Relaxed crystal structures

Cs2KYF6 (Fm-3m), relaxed in r2SCAN:
{"group": "Fm-3m", "cell": {"a": 9.437}, "sites": [["Cs", "8c", 0.25, 0.25, 0.25], ["K", "4a", 0, 0, 0], ["Y", "4b", 0.5, 0.5, 0.5], ["F", "24e", 0.2705, 0, 0]]}

Cs2KLaF6 (Fm-3m), relaxed in r2SCAN:
{"group": "Fm-3m", "cell": {"a": 9.708}, "sites": [["Cs", "8c", 0.25, 0.25, 0.25], ["K", "4a", 0, 0, 0], ["La", "4b", 0.5, 0.5, 0.5], ["F", "24e", 0.2619, 0, 0]]}

KHg2TaF6 (Fm-3m), relaxed in r2SCAN:
{"group": "Fm-3m", "cell": {"a": 9.432}, "sites": [["Hg", "8c", 0.25, 0.25, 0.25], ["K", "4a", 0, 0, 0], ["Ta", "4b", 0.5, 0.5, 0.5], ["F", "24e", 0.2974, 0, 0]]}

Cs2KEuF6 (Fm-3m), relaxed in r2SCAN:
{"group": "Fm-3m", "cell": {"a": 9.531}, "sites": [["Cs", "8c", 0.25, 0.25, 0.25], ["K", "4a", 0, 0, 0], ["Eu", "4b", 0.5, 0.5, 0.5], ["F", "24e", 0.2672, 0, 0]]}

Cs2KPbF6 (Fm-3m), relaxed in r2SCAN:
{"group": "Fm-3m", "cell": {"a": 9.528}, "sites": [["Cs", "8c", 0.25, 0.25, 0.25], ["K", "4a", 0, 0, 0], ["Pb", "4b", 0.5, 0.5, 0.5], ["F", "24e", 0.2656, 0, 0]]}

Cs2KCeF6 (Fm-3m), relaxed in r2SCAN:
{"group": "Fm-3m", "cell": {"a": 9.654}, "sites": [["Cs", "8c", 0.25, 0.25, 0.25], ["K", "4a", 0, 0, 0], ["Ce", "4b", 0.5, 0.5, 0.5], ["F", "24e", 0.2635, 0, 0]]}

KTl2BiF6 (Fm-3m), relaxed in r2SCAN:
{"group": "Fm-3m", "cell": {"a": 9.444}, "sites": [["Tl", "8c", 0.25, 0.25, 0.25], ["K", "4a", 0, 0, 0], ["Bi", "4b", 0.5, 0.5, 0.5], ["F", "24e", 0.2626, 0, 0]]}

Cs2KSrF6 (Fm-3m), relaxed in r2SCAN:
{"group": "Fm-3m", "cell": {"a": 9.651}, "sites": [["Cs", "8c", 0.25, 0.25, 0.25], ["K", "4a", 0, 0, 0], ["Sr", "4b", 0.5, 0.5, 0.5], ["F", "24e", 0.258, 0, 0]]}

Cs2KYbF6 (Fm-3m), relaxed in r2SCAN:
{"group": "Fm-3m", "cell": {"a": 9.378}, "sites": [["Cs", "8c", 0.25, 0.25, 0.25], ["K", "4a", 0, 0, 0], ["Yb", "4b", 0.5, 0.5, 0.5], ["F", "24e", 0.2722, 0, 0]]}
